Relaxed structures: Pca21 HfO2(100) on Pnma Sr2Ge(100)

2 cells of HfO2(100) on 1 of Sr2Ge(100), with [001] along [010]; the film is strained by +2.1% and −4.6% in the plane and +1.7% along its normal. The learned potential PET-MAD placed the film on the substrate, for up to three pairs of terminations. DFT then relaxed up to 6 Å on each side of the interface, with the rest of the substrate held and the rest of the film rigid, and the same atoms of each slab alone.

The interface (12 Ge, 28 Hf, 56 O and 24 Sr atoms), relaxed in r2SCAN+rVV10:
120
Lattice="5.1402 0 0 0 9.5694 0 0 0 57.6" pbc="T T F"
Sr 1.286 7.729 7.011
Sr 1.284 3.782 7.494
Ge 3.856 5.863 8.242
Ge 1.287 0.982 8.715
Sr 3.858 8.996 9.366
Sr 3.861 3.115 10.342
Sr 1.289 6.472 10.704
Sr 1.285 0.746 11.87
Ge 1.285 3.81 12.628
Ge 3.855 8.595 12.571
Sr 3.855 5.537 13.395
Sr 3.855 1.677 14.476
Sr 1.285 7.893 14.778
Sr 1.285 4.032 15.859
Ge 3.855 5.759 16.626
Ge 1.285 0.974 16.683
Sr 3.855 8.817 17.45
Sr 3.855 3.108 18.531
Sr 1.285 6.461 18.833
Sr 1.285 0.753 19.914
Ge 1.285 3.81 20.738
Ge 3.855 8.595 20.681
Sr 3.855 5.537 21.505
Sr 3.855 1.677 22.586
Sr 1.285 7.893 22.888
Sr 1.285 4.032 23.969
Ge 3.855 5.759 24.736
Ge 1.285 0.974 24.793
Sr 3.849 8.792 25.468
Sr 3.849 3.105 26.672
Sr 1.264 6.464 27.172
Sr 1.266 0.561 28.014
Ge 3.843 8.526 28.515
Ge 1.262 3.705 29.551
Sr 3.763 5.795 30.079
Sr 3.822 1.648 30.373
O 2.975 5.188 32.335
O 2.697 0.44 32.364
O 4.89 2.569 32.456
O 5.083 7.662 32.488
Hf 1.336 3.93 32.622
Hf 1.343 8.835 33.267
Hf 4.011 6.35 33.583
Hf 3.753 1.58 33.697
O 2.1 2.694 34.031
O 0.485 5.148 34.013
O 2.328 7.429 34.17
O 0.085 0.276 34.495
O 2.637 0.324 35.057
O 3.023 5.227 35.099
O 4.859 7.333 35.344
O 4.673 2.579 35.355
Hf 1.42 6.248 35.818
Hf 1.248 1.543 35.889
Hf 3.871 8.793 36.322
Hf 3.842 4.026 36.421
O 2.037 3.099 36.839
O 2.115 7.815 36.855
O 0.129 5.333 37.231
O 0.078 0.563 37.286
O 2.649 0.55 37.635
O 2.652 5.327 37.669
O 4.615 3.093 38.116
O 4.615 7.877 38.116
Hf 1.339 4.048 38.622
Hf 1.339 8.832 38.622
Hf 3.91 1.45 39.01
Hf 3.91 6.235 39.01
O 2.029 2.387 39.509
O 2.029 7.172 39.509
O 0.073 0.129 40.055
O 0.073 4.914 40.055
O 2.642 0.129 40.232
O 2.642 4.914 40.232
O 4.598 2.385 40.778
O 4.598 7.17 40.778
Hf 1.34 1.45 41.276
Hf 1.34 6.235 41.276
Hf 3.91 4.046 41.663
Hf 3.91 8.831 41.663
O 2.046 3.093 42.17
O 2.046 7.878 42.17
O 0.082 0.569 42.71
O 0.082 5.353 42.71
O 2.653 0.569 42.884
O 2.653 5.353 42.884
O 4.615 3.093 43.424
O 4.615 7.877 43.424
Hf 1.339 4.048 43.931
Hf 1.339 8.832 43.931
Hf 3.91 1.45 44.319
Hf 3.91 6.235 44.319
O 2.029 2.387 44.818
O 2.029 7.172 44.818
O 0.069 0.144 45.315
O 0.069 4.928 45.315
O 2.65 0.15 45.64
O 2.65 4.934 45.64
O 4.653 2.414 46.073
O 4.653 7.199 46.073
Hf 1.306 1.467 46.605
Hf 1.306 6.252 46.605
Hf 3.909 4.009 47.008
Hf 3.909 8.794 47.008
O 2.19 2.963 47.577
O 2.19 7.748 47.577
O 0.141 0.442 47.92
O 0.141 5.227 47.92
O 2.714 0.428 48.488
O 2.714 5.213 48.488
O 4.833 2.942 48.73
O 4.833 7.726 48.73
Hf 1.302 3.972 49.391
Hf 1.302 8.757 49.391
Hf 3.932 1.494 49.66
Hf 3.932 6.279 49.66
O 2.516 2.722 50.382
O 2.516 7.507 50.382
O 0.152 0.37 50.558
O 0.152 5.154 50.558

The strained slab of Pca21 HfO2(100) alone (28 Hf and 56 O atoms), relaxed in r2SCAN+rVV10:
84
Lattice="5.1402 0 0 0 9.5694 0 0 0 32" pbc="T T F"
O 2.682 0.355 6.923
O 2.682 5.139 6.923
O 5.042 2.787 7.12
O 5.042 7.572 7.12
Hf 1.331 4.022 7.832
Hf 1.331 8.806 7.832
Hf 3.83 1.536 8.087
Hf 3.83 6.32 8.087
O 2.217 2.562 8.752
O 2.217 7.346 8.752
O 0.084 0.282 9.001
O 0.084 5.067 9.001
O 2.638 0.262 9.549
O 2.638 5.047 9.549
O 4.697 2.531 9.914
O 4.697 7.316 9.914
Hf 1.295 1.505 10.47
Hf 1.295 6.29 10.47
Hf 3.833 4.048 10.864
Hf 3.833 8.832 10.864
O 2.032 3.102 11.399
O 2.032 7.887 11.399
O 0.032 0.575 11.838
O 0.032 5.36 11.838
O 2.591 0.59 12.151
O 2.591 5.375 12.151
O 4.561 3.113 12.644
O 4.561 7.898 12.644
Hf 1.285 4.068 13.15
Hf 1.285 8.853 13.15
Hf 3.856 1.471 13.539
Hf 3.856 6.256 13.539
O 1.975 2.408 14.038
O 1.975 7.193 14.038
O 0.018 0.15 14.583
O 0.018 4.935 14.583
O 2.588 0.15 14.761
O 2.588 4.934 14.761
O 4.544 2.406 15.306
O 4.544 7.191 15.306
Hf 1.286 1.471 15.805
Hf 1.286 6.256 15.805
Hf 3.856 4.067 16.192
Hf 3.856 8.852 16.192
O 1.992 3.114 16.698
O 1.992 7.899 16.698
O 0.028 0.59 17.239
O 0.028 5.374 17.239
O 2.599 0.59 17.413
O 2.599 5.374 17.413
O 4.561 3.113 17.953
O 4.561 7.898 17.953
Hf 1.285 4.068 18.459
Hf 1.285 8.853 18.459
Hf 3.856 1.471 18.847
Hf 3.856 6.256 18.847
O 1.975 2.408 19.346
O 1.975 7.193 19.346
O 0.015 0.165 19.843
O 0.015 4.949 19.843
O 2.596 0.171 20.169
O 2.596 4.955 20.169
O 4.599 2.435 20.602
O 4.599 7.22 20.602
Hf 1.252 1.488 21.133
Hf 1.252 6.273 21.133
Hf 3.855 4.03 21.537
Hf 3.855 8.815 21.537
O 2.136 2.984 22.105
O 2.136 7.769 22.105
O 0.087 0.463 22.448
O 0.087 5.248 22.448
O 2.66 0.449 23.017
O 2.66 5.234 23.017
O 4.779 2.963 23.258
O 4.779 7.747 23.258
Hf 1.248 3.993 23.92
Hf 1.248 8.777 23.92
Hf 3.878 1.515 24.189
Hf 3.878 6.3 24.189
O 2.462 2.743 24.911
O 2.462 7.528 24.911
O 0.098 0.391 25.086
O 0.098 5.175 25.086
